Relaxed structures: Fm-3m TaC(100) on P-3m1 Ta2C(0001)

5 cells of TaC(100) on 6 of Ta2C(0001), with [011] along [11-20]; the film is strained by +2.4% and −1.5% in the plane and +0.1% along its normal. The learned potential PET-MAD placed the film on the substrate, for up to three pairs of terminations. DFT then relaxed up to 6 Å on each side of the interface, with the rest of the substrate held and the rest of the film rigid, and the same atoms of each slab alone.

The interface (48 C and 66 Ta atoms), relaxed in r2SCAN+rVV10:
114
Lattice="3.1026 0 0 0 16.1217 0 0 0 40.32" pbc="T T F"
Ta 1.552 0.9 7.25
Ta 0.001 3.587 7.25
Ta 1.552 6.274 7.25
Ta 0.001 8.961 7.25
Ta 1.552 11.648 7.25
Ta 0.001 14.335 7.25
C 0.005 0.004 8.517
C 1.556 2.691 8.517
C 0.005 5.378 8.517
C 1.556 8.065 8.517
C 0.005 10.752 8.517
C 1.556 13.439 8.517
Ta 0.005 1.795 9.763
Ta 1.556 4.482 9.763
Ta 0.005 7.169 9.763
Ta 1.556 9.856 9.763
Ta 0.005 12.543 9.763
Ta 1.556 15.23 9.763
Ta 1.551 0.896 12.178
Ta 0 3.583 12.178
Ta 1.551 6.269 12.178
Ta 0 8.957 12.178
Ta 1.551 11.643 12.178
Ta 0 14.33 12.178
C 0 0 13.43
C 1.551 2.687 13.43
C 0 5.374 13.43
C 1.551 8.061 13.43
C 0 10.748 13.43
C 1.551 13.435 13.43
Ta 0 1.791 14.683
Ta 1.551 4.478 14.683
Ta 0 7.165 14.683
Ta 1.551 9.852 14.683
Ta 0 12.539 14.683
Ta 1.551 15.226 14.683
Ta 1.551 11.63 17.023
Ta 0 14.33 17.044
Ta 0 8.931 17.115
Ta 1.551 0.879 17.162
Ta 0 3.557 17.219
Ta 1.551 6.262 17.22
C 0 10.764 18.215
C 1.551 13.389 18.206
C 1.551 2.631 18.438
C 1.551 8.116 18.387
C 0 16.067 18.384
C 0 5.425 18.493
Ta 1.551 10.057 19.543
Ta 0 12.531 19.507
Ta 1.551 14.993 19.564
Ta 0 1.651 19.723
Ta 1.552 4.468 19.703
Ta 0 7.348 19.73
C 0 14.244 21.202
C 0 10.851 21.317
C 0 4.486 21.604
C 0 1.356 21.947
Ta 1.552 12.553 21.922
C 0.001 7.629 21.955
Ta 1.552 2.888 22.145
Ta 1.552 6.086 22.121
Ta 1.552 9.182 22.099
Ta 1.552 15.936 22.076
Ta 0 10.953 24.142
C 1.552 12.546 24.11
Ta 0.001 14.14 24.135
Ta 0.001 1.278 24.218
C 1.552 2.882 24.243
Ta 0.001 4.487 24.205
C 1.552 6.095 24.233
Ta 0.001 7.697 24.22
C 1.552 9.327 24.203
C 1.552 15.77 24.194
Ta 1.552 12.552 26.318
C 0.001 1.261 26.422
Ta 1.552 2.869 26.396
C 0.001 4.489 26.409
Ta 1.552 6.11 26.401
C 0.001 7.715 26.423
Ta 1.552 9.326 26.364
C 0.001 10.947 26.355
C 0.001 14.155 26.35
Ta 1.552 15.771 26.369
Ta 0.001 1.265 28.611
C 1.552 2.877 28.611
Ta 0.001 4.489 28.611
C 1.552 6.101 28.611
Ta 0.001 7.713 28.611
C 1.552 9.326 28.611
Ta 0.001 10.938 28.611
C 1.552 12.55 28.611
Ta 0.001 14.162 28.611
C 1.552 15.774 28.611
Ta 1.553 2.876 30.781
Ta 1.553 6.1 30.781
Ta 1.553 9.324 30.781
Ta 1.553 12.549 30.781
Ta 1.553 15.773 30.781
C 0.002 1.264 30.858
C 0.002 4.489 30.858
C 0.002 7.713 30.858
C 0.002 10.937 30.858
C 0.002 14.162 30.858
Ta 0.005 1.267 32.914
Ta 0.005 4.492 32.914
Ta 0.005 7.716 32.914
Ta 0.005 10.94 32.914
Ta 0.005 14.165 32.914
C 1.556 2.877 33.132
C 1.556 6.102 33.132
C 1.556 9.326 33.132
C 1.556 12.55 33.132
C 1.556 15.775 33.132

The strained slab of Fm-3m TaC(100) alone (30 C and 30 Ta atoms), relaxed in r2SCAN+rVV10:
60
Lattice="3.1026 0 0 0 16.1217 0 0 0 25.6" pbc="T T F"
C 0.001 1.272 7.177
C 0.001 4.497 7.177
C 0.001 7.721 7.177
C 0.001 10.945 7.177
C 0.001 14.169 7.177
Ta 1.552 2.884 7.378
Ta 1.552 6.109 7.378
Ta 1.552 9.333 7.378
Ta 1.552 12.557 7.378
Ta 1.552 15.782 7.378
C 1.552 2.884 9.444
C 1.552 6.109 9.444
C 1.552 9.333 9.444
C 1.552 12.557 9.444
C 1.552 15.781 9.444
Ta 0 1.272 9.506
Ta 0.001 4.497 9.506
Ta 0 7.721 9.506
Ta 0 10.945 9.506
Ta 0.001 14.169 9.506
Ta 1.552 2.887 11.65
Ta 1.551 6.112 11.65
Ta 1.55 9.337 11.649
Ta 1.551 12.561 11.65
Ta 1.552 15.784 11.65
C 0 1.275 11.708
C 0 4.5 11.708
C 3.102 7.725 11.708
C 3.102 10.949 11.708
C 0 14.172 11.708
Ta 0.001 1.272 13.908
C 1.552 2.885 13.908
Ta 0.001 4.497 13.908
C 1.552 6.109 13.908
Ta 0.001 7.721 13.908
C 1.552 9.333 13.908
Ta 0.001 10.946 13.908
C 1.552 12.558 13.908
Ta 0.001 14.17 13.908
C 1.552 15.782 13.908
Ta 1.553 2.884 16.078
Ta 1.553 6.108 16.078
Ta 1.553 9.332 16.078
Ta 1.553 12.557 16.078
Ta 1.553 15.781 16.078
C 0.002 1.272 16.155
C 0.002 4.497 16.155
C 0.002 7.721 16.155
C 0.002 10.945 16.155
C 0.002 14.17 16.155
Ta 0.005 1.275 18.211
Ta 0.005 4.499 18.211
Ta 0.005 7.724 18.211
Ta 0.005 10.948 18.211
Ta 0.005 14.172 18.211
C 1.556 2.885 18.429
C 1.556 6.11 18.429
C 1.556 9.334 18.429
C 1.556 12.558 18.429
C 1.556 15.783 18.429
